Relaxed structures: Pcca BiGaO3(001) on Cmce Bi2TeO6(010)

1 cell of BiGaO3(001) on 1 of Bi2TeO6(010), with [010] along [100]; the film is strained by +4.3% and −0.7% in the plane and −2.3% along its normal. The learned potential PET-MAD placed the film on the substrate, for up to three pairs of terminations. DFT then relaxed up to 6 Å on each side of the interface, with the rest of the substrate held and the rest of the film rigid, and the same atoms of each slab alone.

The interface (20 Bi, 8 Ga, 60 O and 6 Te atoms), relaxed in r2SCAN+rVV10:
94
Lattice="5.362 0 0 0 5.3732 0 0 0 57.6" pbc="T T F"
O 1.271 0.973 6.564
O 3.954 1.718 6.562
Bi 2.907 0.309 7.613
Bi 0.225 2.377 7.622
O 5.21 0.562 8.886
O 2.529 2.119 8.889
O 4.227 3.772 10.205
O 1.545 4.286 10.204
Te 5.325 0.004 10.696
Te 2.643 2.679 10.697
O 3.744 1.099 11.162
O 1.063 1.587 11.159
O 2.681 3.08 12.533
O 0 4.98 12.533
Bi 0 2.739 13.547
Bi 2.681 5.321 13.547
O 1.341 4.03 14.815
O 4.021 4.03 14.815
O 1.341 1.343 14.853
O 4.021 1.343 14.853
Bi 0 0.052 16.121
Bi 2.681 2.635 16.121
O 2.681 0.393 17.135
O 0 2.293 17.135
O 1.341 4.03 18.515
O 4.021 4.03 18.515
Te 2.681 0 18.956
Te 0 2.687 18.956
O 1.341 1.343 19.398
O 4.021 1.343 19.398
O 0 3.08 20.778
O 2.681 4.98 20.778
Bi 2.681 2.739 21.792
Bi 0 5.321 21.792
O 1.341 1.343 23.098
O 4.021 1.343 23.098
O 1.341 4.03 23.06
O 4.021 4.03 23.06
Bi 2.681 0.052 24.366
Bi 0 2.635 24.366
O 0 0.393 25.38
O 2.681 2.293 25.38
O 1.059 3.77 26.769
O 3.754 4.257 26.793
Te 2.645 2.674 27.219
Te 5.335 5.355 27.196
O 1.548 1.054 27.646
O 4.239 1.576 27.669
O 2.51 3.15 29.02
O 5.257 4.869 29.02
Bi 0.344 3.097 30.212
Bi 3.019 0.136 30.26
O 1.488 4.448 31.176
O 4.143 4.107 31.473
O 2.519 1.597 31.811
Ga 3.275 2.983 32.832
Bi 0.773 0.38 33.156
O 4.883 2.426 33.587
O 2.074 4.002 33.818
O 2.075 1.322 34.596
O 4.941 5.046 34.95
Bi 0.671 3.11 35.313
Ga 3.366 0.43 35.597
O 4.06 1.848 36.61
O 2.538 4.532 36.667
Ga 3.318 3.171 37.687
Bi 0.636 0.486 37.933
O 1.863 2.362 38.52
O 4.77 3.984 38.521
O 4.769 1.3 39.554
O 1.862 5.049 39.559
Bi 0.637 3.171 40.144
Ga 3.316 0.489 40.391
O 2.559 1.831 41.451
O 4.072 4.519 41.451
Ga 3.315 3.175 42.509
Bi 0.632 0.483 42.76
O 4.769 2.362 43.342
O 1.863 3.984 43.347
O 1.86 1.297 44.381
O 4.766 5.046 44.382
Bi 0.632 3.172 44.967
Ga 3.313 0.485 45.216
O 4.095 1.853 46.227
O 2.574 4.559 46.323
Ga 3.198 3.066 47.288
Bi 0.628 0.488 47.642
O 1.609 2.379 47.929
O 4.426 3.96 48.395
O 4.497 1.272 49.139
O 1.671 5.056 49.373
Ga 3.479 5.172 49.66
Bi 0.292 3.078 50.031
O 4.184 4.199 51.015

The strained slab of Pcca BiGaO3(001) alone (8 Bi, 8 Ga and 24 O atoms), relaxed in r2SCAN+rVV10:
40
Lattice="5.362 0 0 0 5.3732 0 0 0 33.6" pbc="T T F"
O 2.445 1.453 7.253
Bi 0.958 0.349 8.23
Ga 3.139 2.433 8.606
O 4.951 2.307 8.889
O 2.12 3.91 9.113
O 2.19 1.227 9.869
O 5.006 5.012 10.311
Bi 0.631 3.13 10.615
Ga 3.425 0.33 10.966
O 4.048 1.821 11.926
O 2.534 4.484 12.019
Ga 3.312 3.119 13.036
Bi 0.631 0.433 13.282
O 1.857 2.31 13.869
O 4.765 3.932 13.87
O 4.763 1.248 14.903
O 1.857 4.997 14.908
Bi 0.632 3.119 15.493
Ga 3.311 0.437 15.74
O 2.553 1.779 16.8
O 4.066 4.467 16.8
Ga 3.31 3.123 17.858
Bi 0.627 0.431 18.109
O 4.764 2.31 18.691
O 1.857 3.932 18.696
O 1.855 1.245 19.73
O 4.761 4.994 19.731
Bi 0.626 3.12 20.316
Ga 3.308 0.433 20.565
O 4.089 1.801 21.576
O 2.569 4.507 21.672
Ga 3.192 3.013 22.637
Bi 0.622 0.436 22.991
O 1.604 2.327 23.278
O 4.42 3.908 23.744
O 4.491 1.22 24.488
O 1.665 5.004 24.722
Ga 3.473 5.12 25.009
Bi 0.287 3.026 25.38
O 4.179 4.147 26.363
